Relaxed structures from a DFT study of Os on Rh's site in Rh (Fm-3m)

They can include metastable forms and reference structures, such as a clean host or a free molecule. Learned potentials proposed many of the starting structures, and made any amorphous part.

A periodic cell (OsRh215), relaxed in r2SCAN:
216
Lattice="0 11.4064 11.4064 11.4064 0 11.4064 11.4064 11.4064 0" pbc="T T T"
Os 0 0 0
Rh 1.888 1.888 0
Rh 3.81 3.81 0
Rh 5.703 5.703 0
Rh 7.596 7.596 0
Rh 9.519 9.519 0
Rh 1.888 0 1.888
Rh 0 1.888 1.888
Rh 3.8 1.9 1.9
Rh 1.9 3.8 1.9
Rh 5.703 3.801 1.902
Rh 3.801 5.703 1.902
Rh 7.605 5.704 1.902
Rh 5.704 7.605 1.902
Rh 9.506 7.607 1.9
Rh 7.607 9.506 1.9
Rh 11.406 9.519 1.888
Rh 9.519 11.406 1.888
Rh 3.81 0 3.81
Rh 1.9 1.9 3.8
Rh 5.703 1.902 3.801
Rh 0 3.81 3.81
Rh 3.801 3.801 3.801
Rh 7.604 3.802 3.802
Rh 1.902 5.703 3.801
Rh 5.703 5.703 3.802
Rh 9.505 5.704 3.801
Rh 3.802 7.604 3.802
Rh 7.605 7.605 3.801
Rh 11.406 7.596 3.81
Rh 5.704 9.505 3.801
Rh 9.506 9.506 3.8
Rh 13.307 9.506 3.8
Rh 7.596 11.406 3.81
Rh 11.406 11.406 3.811
Rh 9.506 13.307 3.8
Rh 5.703 0 5.703
Rh 3.801 1.902 5.703
Rh 7.605 1.902 5.704
Rh 1.902 3.801 5.703
Rh 5.703 3.802 5.703
Rh 9.505 3.801 5.704
Rh 0 5.703 5.703
Rh 3.802 5.703 5.703
Rh 7.604 5.703 5.703
Rh 11.406 5.703 5.703
Rh 1.902 7.605 5.704
Rh 5.703 7.604 5.703
Rh 9.505 7.605 5.703
Rh 13.308 7.605 5.703
Rh 3.801 9.505 5.704
Rh 7.605 9.505 5.703
Rh 11.406 9.505 5.702
Rh 15.208 9.505 5.703
Rh 5.703 11.406 5.703
Rh 9.505 11.406 5.702
Rh 13.307 11.406 5.702
Rh 7.605 13.308 5.703
Rh 11.406 13.307 5.702
Rh 9.505 15.208 5.703
Rh 7.596 0 7.596
Rh 5.704 1.902 7.605
Rh 9.506 1.9 7.607
Rh 3.802 3.802 7.604
Rh 7.605 3.801 7.605
Rh 11.406 3.81 7.596
Rh 1.902 5.704 7.605
Rh 5.703 5.703 7.604
Rh 9.505 5.703 7.605
Rh 13.308 5.703 7.605
Rh 0 7.596 7.596
Rh 3.801 7.605 7.605
Rh 7.604 7.604 7.604
Rh 11.406 7.604 7.604
Rh 15.209 7.604 7.604
Rh 1.9 9.506 7.607
Rh 5.703 9.505 7.605
Rh 9.505 9.505 7.605
Rh 13.308 9.505 7.605
Rh 17.11 9.505 7.605
Rh 3.81 11.406 7.596
Rh 7.604 11.406 7.604
Rh 11.406 11.406 7.605
Rh 15.209 11.406 7.604
Rh 5.703 13.308 7.605
Rh 9.505 13.308 7.605
Rh 13.308 13.308 7.605
Rh 7.604 15.209 7.604
Rh 11.406 15.209 7.604
Rh 9.505 17.11 7.605
Rh 9.519 0 9.519
Rh 7.607 1.9 9.506
Rh 11.406 1.888 9.519
Rh 5.704 3.801 9.505
Rh 9.506 3.8 9.506
Rh 13.307 3.8 9.506
Rh 3.801 5.704 9.505
Rh 7.605 5.703 9.505
Rh 11.406 5.702 9.505
Rh 15.208 5.703 9.505
Rh 1.9 7.607 9.506
Rh 5.703 7.605 9.505
Rh 9.505 7.605 9.505
Rh 13.308 7.605 9.505
Rh 17.11 7.605 9.505
Rh 0 9.519 9.519
Rh 3.8 9.506 9.506
Rh 7.605 9.505 9.505
Rh 11.406 9.505 9.505
Rh 15.208 9.505 9.505
Rh 19.013 9.506 9.506
Rh 1.888 11.406 9.519
Rh 5.702 11.406 9.505
Rh 9.505 11.406 9.505
Rh 13.308 11.406 9.505
Rh 17.111 11.406 9.505
Rh 3.8 13.307 9.506
Rh 7.605 13.308 9.505
Rh 11.406 13.308 9.505
Rh 15.208 13.308 9.505
Rh 5.703 15.208 9.505
Rh 9.505 15.208 9.505
Rh 13.308 15.208 9.505
Rh 7.605 17.11 9.505
Rh 11.406 17.111 9.505
Rh 9.506 19.013 9.506
Rh 9.519 1.888 11.406
Rh 7.596 3.81 11.406
Rh 11.406 3.811 11.406
Rh 5.703 5.703 11.406
Rh 9.505 5.702 11.406
Rh 13.307 5.702 11.406
Rh 3.81 7.596 11.406
Rh 7.604 7.604 11.406
Rh 11.406 7.605 11.406
Rh 15.209 7.604 11.406
Rh 1.888 9.519 11.406
Rh 5.702 9.505 11.406
Rh 9.505 9.505 11.406
Rh 13.308 9.505 11.406
Rh 17.111 9.505 11.406
Rh 3.811 11.406 11.406
Rh 7.605 11.406 11.406
Rh 11.406 11.406 11.406
Rh 15.208 11.406 11.406
Rh 19.001 11.406 11.406
Rh 5.702 13.307 11.406
Rh 9.505 13.308 11.406
Rh 13.308 13.308 11.406
Rh 17.111 13.307 11.406
Rh 7.604 15.209 11.406
Rh 11.406 15.208 11.406
Rh 15.209 15.209 11.406
Rh 9.505 17.111 11.406
Rh 13.307 17.111 11.406
Rh 11.406 19.001 11.406
Rh 9.506 3.8 13.307
Rh 7.605 5.703 13.308
Rh 11.406 5.702 13.307
Rh 5.703 7.605 13.308
Rh 9.505 7.605 13.308
Rh 13.308 7.605 13.308
Rh 3.8 9.506 13.307
Rh 7.605 9.505 13.308
Rh 11.406 9.505 13.308
Rh 15.208 9.505 13.308
Rh 5.702 11.406 13.307
Rh 9.505 11.406 13.308
Rh 13.308 11.406 13.308
Rh 17.111 11.406 13.307
Rh 7.605 13.308 13.308
Rh 11.406 13.308 13.308
Rh 15.208 13.308 13.308
Rh 19.013 13.307 13.307
Rh 9.505 15.208 13.308
Rh 13.308 15.208 13.308
Rh 17.11 15.208 13.308
Rh 11.406 17.111 13.307
Rh 15.208 17.11 13.308
Rh 13.307 19.013 13.307
Rh 9.505 5.703 15.208
Rh 7.604 7.604 15.209
Rh 11.406 7.604 15.209
Rh 5.703 9.505 15.208
Rh 9.505 9.505 15.208
Rh 13.308 9.505 15.208
Rh 7.604 11.406 15.209
Rh 11.406 11.406 15.208
Rh 15.209 11.406 15.209
Rh 9.505 13.308 15.208
Rh 13.308 13.308 15.208
Rh 17.11 13.308 15.208
Rh 11.406 15.209 15.209
Rh 15.209 15.209 15.209
Rh 19.012 15.207 15.207
Rh 13.308 17.11 15.208
Rh 17.11 17.11 15.209
Rh 15.207 19.012 15.207
Rh 9.505 7.605 17.11
Rh 7.605 9.505 17.11
Rh 11.406 9.505 17.111
Rh 9.505 11.406 17.111
Rh 13.307 11.406 17.111
Rh 11.406 13.307 17.111
Rh 15.208 13.308 17.11
Rh 13.308 15.208 17.11
Rh 17.11 15.209 17.11
Rh 15.209 17.11 17.11
Rh 19.011 17.11 17.11
Rh 17.11 19.011 17.11
Rh 9.506 9.506 19.013
Rh 11.406 11.406 19.001
Rh 13.307 13.307 19.013
Rh 15.207 15.207 19.012
Rh 17.11 17.11 19.011
Rh 19.012 19.012 19.012
